Relaxed surfaces of Ni3InN (Pm-3m)

Miller indices refer to the conventional cell with roughly a = 3.8 Å. A slab's termination, or an adsorbate's site, needn't be the most stable one. Unless it was free, the lattice is the bulk crystal's, which may come from another functional.

A (100) slab with H added as an adsorbate (1 H, 4 In, 4 N and 12 Ni atoms), relaxed in r2SCAN with the first 10 atoms held:
21
Lattice="3.8373 3.8373 0 -3.8373 3.8373 0 0 0 20.096" pbc="T T F"
In 0 0 5.686
In 0 3.837 5.686
Ni -1.919 1.919 6.018
Ni 1.919 1.919 6.018
N -1.919 1.919 7.839
Ni 0 1.919 7.839
N 1.919 1.919 7.839
Ni -1.919 3.837 7.839
Ni 1.919 3.837 7.839
Ni 0 5.756 7.839
Ni -1.919 1.919 9.74
Ni 1.919 1.919 9.688
In 0 0 9.781
In 0 3.837 9.781
Ni -0.013 1.919 11.601
Ni -1.919 3.824 11.601
Ni 1.919 3.85 11.601
Ni 0.013 5.756 11.601
N -1.919 1.919 11.662
N 1.919 1.919 12.086
H 1.919 1.919 13.113

A (100) slab with H added as an adsorbate (1 H, 4 In, 4 N and 12 Ni atoms), relaxed in r2SCAN with the first 10 atoms held:
21
Lattice="3.8373 3.8373 0 -3.8373 3.8373 0 0 0 20.096" pbc="T T F"
N -1.919 1.919 5.914
N 1.919 1.919 5.914
Ni 0 1.919 6.013
Ni -1.919 3.837 6.013
Ni 1.919 3.837 6.013
Ni 0 5.756 6.013
In 0 0 7.839
Ni -1.919 1.919 7.839
Ni 1.919 1.919 7.839
In 0 3.837 7.839
N -1.919 1.919 9.748
Ni 0.004 1.919 9.764
N 1.919 1.919 9.77
Ni -1.919 3.841 9.764
Ni 1.919 3.833 9.764
Ni -0.004 5.756 9.764
Ni -1.919 1.919 11.562
Ni 1.919 1.919 11.681
In 0 0 11.88
In 0 3.837 11.88
H 1.919 1.919 13.164

A (100) slab with H added as an adsorbate (1 H, 4 In, 4 N and 12 Ni atoms), relaxed in r2SCAN with the first 10 atoms held:
21
Lattice="3.8373 3.8373 0 -3.8373 3.8373 0 0 0 20.096" pbc="T T F"
In 0 0 5.686
In 0 3.837 5.686
Ni -1.919 1.919 6.018
Ni 1.919 1.919 6.018
N -1.919 1.919 7.839
Ni 0 1.919 7.839
N 1.919 1.919 7.839
Ni -1.919 3.837 7.839
Ni 1.919 3.837 7.839
Ni 0 5.756 7.839
In 0 0 9.663
Ni -1.919 1.919 9.78
Ni 1.919 1.919 9.78
In 0 3.837 9.831
Ni 0 1.81 11.656
N -1.919 1.919 11.685
N 1.919 1.919 11.685
Ni -2.027 3.837 11.656
Ni 2.027 3.837 11.656
Ni 0 5.864 11.656
H 0 0 12.099

A (100) slab (4 In, 4 N and 12 Ni atoms), relaxed in r2SCAN with the first 10 atoms held:
20
Lattice="3.8373 3.8373 0 -3.8373 3.8373 0 0 0 20.096" pbc="T T F"
In 0 0 5.686
In 0 3.837 5.686
Ni -1.919 1.919 6.018
Ni 1.919 1.919 6.018
N -1.919 1.919 7.839
Ni 0 1.919 7.839
N 1.919 1.919 7.839
Ni -1.919 3.837 7.839
Ni 1.919 3.837 7.839
Ni 0 5.756 7.839
In 0 0 9.766
Ni -1.919 1.919 9.756
Ni 1.919 1.919 9.755
In 0 3.837 9.766
Ni 0 1.919 11.585
Ni -1.919 3.838 11.585
Ni 1.919 3.837 11.585
Ni 0 5.756 11.585
N -1.919 1.919 11.679
N 1.919 1.919 11.683
